Relaxed surfaces of YPtAs (P-6m2)

Miller indices refer to the conventional cell with roughly a = 4.2 Å, c = 3.9 Å. A slab's termination, or an adsorbate's site, needn't be the most stable one. Unless it was free, the lattice is the bulk crystal's, which may come from another functional.

A (10-11) slab (3 As, 3 Pt and 3 Y atoms), relaxed in RPBE with the first 5 atoms held:
9
Lattice="4.309 0 0 2.1545 5.4197 0 0 0 21.6145" pbc="T T F"
Pt 2.154 0.525 6.773
As 2.154 4.799 6.858
Y 4.309 2.602 7.051
Pt 2.154 3.419 9.106
Y 2.154 0.281 9.557
As 4.309 2.47 10.015
Pt 4.309 0.797 11.862
Y 2.154 3.171 12.091
As 4.309 5.361 12.764

A (10-11) slab (3 As, 3 Pt and 3 Y atoms), relaxed in RPBE with the first 5 atoms held:
9
Lattice="4.309 0 0 2.1545 5.4197 0 0 0 21.6145" pbc="T T F"
As 2.154 0.006 6.358
Y 2.154 3.214 7.024
Pt 4.309 0.845 7.285
As 4.309 2.562 9.106
Y 2.154 0.281 9.557
Pt 2.154 3.516 10.098
Y 4.309 2.649 12.073
As 2.154 4.865 12.318
Pt 2.154 0.574 12.357

A (10-11) slab with H added as an adsorbate (6 As, 1 H, 6 Pt and 6 Y atoms), relaxed in RPBE with the first 10 atoms held:
19
Lattice="2.1545 5.4197 0 -6.4635 5.4197 0 0 0 21.6145" pbc="T T F"
As -4.309 5.425 6.358
As 0 5.425 6.358
Y -2.154 3.214 7.024
Y -4.309 8.633 7.024
Pt 0 0.845 7.285
Pt -2.154 6.265 7.285
As 0 2.562 9.106
As -2.154 7.982 9.106
Y -4.309 5.701 9.557
Y 0 5.701 9.557
Pt -2.16 3.577 9.975
Pt -4.303 8.938 10.049
Y -0.074 2.755 12.097
As -2.104 5.011 12.084
Y -2.098 8.141 12.076
As -4.379 10.273 12.223
Pt -4.352 5.989 12.325
Pt 0.027 6.154 12.62
H -2.208 2.205 13.406

A (10-11) slab with H added as an adsorbate (6 As, 1 H, 6 Pt and 6 Y atoms), relaxed in RPBE with the first 10 atoms held:
19
Lattice="2.1545 5.4197 0 -6.4635 5.4197 0 0 0 21.6145" pbc="T T F"
Pt -4.309 5.945 6.773
Pt 0 5.945 6.773
As -2.154 4.799 6.858
As -4.309 10.219 6.858
Y 0 2.602 7.051
Y -2.154 8.021 7.051
Pt -2.154 3.419 9.106
Pt -4.309 8.839 9.106
Y -4.309 5.701 9.557
Y 0 5.701 9.557
As 0 2.445 10.01
As -2.154 7.962 10.105
Pt 0.037 0.719 11.84
Pt -2.197 6.13 11.818
Y -2.071 3.093 12.105
Y -4.394 8.54 12.074
As -0.005 5.317 12.775
As -4.304 5.191 12.863
H -4.297 5.818 14.272
